Relaxed structures: I-42d ZnSnP2(110) on I-42d CuGaSe2(110)

1 cell of ZnSnP2(110) on 1 of CuGaSe2(110), with [1-11] along [1-11]; the film is strained by −0.6% and −2.2% in the plane and +1.2% along its normal. The learned potential PET-MAD placed the film on the substrate, for up to three pairs of terminations. DFT then relaxed up to 6 Å on each side of the interface, with the rest of the substrate held and the rest of the film rigid, and the same atoms of each slab alone.

The strained slab of I-42d ZnSnP2(110) alone (24 P, 12 Sn and 12 Zn atoms), relaxed in r2SCAN+rVV10:
48
Lattice="6.7912 0 0 -2.1829 6.4309 0 0 0 35.84" pbc="T T F"
P 3.306 2.581 6.575
P -1.235 5.635 6.651
Sn 3.123 0.266 7.227
Zn 5.355 3.368 7.277
Zn 2.356 3.121 8.72
P 0.078 2.469 8.786
Sn 4.577 6.401 8.834
P 2.256 5.479 8.953
P 3.356 2.322 10.755
Sn 5.702 3.186 10.888
Zn 1.195 6.395 10.891
P -1.043 5.683 10.954
P 2.371 5.666 12.796
Sn 2.307 3.174 12.885
Zn 4.605 6.389 12.885
P -0.032 2.307 12.973
P -1.125 5.524 14.811
Zn 5.697 3.176 14.898
Sn 1.215 6.389 14.9
P 3.463 2.45 14.988
P 0.066 2.451 16.826
Zn 2.301 3.174 16.915
Sn 4.611 6.389 16.915
P 2.272 5.522 17.003
P 3.362 2.308 18.841
Sn 5.702 3.173 18.93
Zn 1.21 6.391 18.928
P -1.024 5.666 19.018
Sn 2.307 3.174 20.945
P 2.371 5.666 20.856
Zn 4.605 6.389 20.945
P -0.032 2.307 21.033
P -1.125 5.524 22.871
P 3.463 2.45 23.048
Zn 5.697 3.176 22.958
Sn 1.215 6.389 22.96
P 0.051 2.46 24.881
Zn 2.289 3.18 24.955
Sn 4.609 6.396 24.961
P 2.26 5.539 25.088
P 3.351 2.27 26.883
Sn 5.672 3.179 27.006
P -1.012 5.675 27.056
Zn 1.262 6.349 27.131
Zn 6.452 0.132 28.589
Sn 2.041 3.463 28.624
P -0.135 2.415 29.193
P 2.209 5.776 29.257
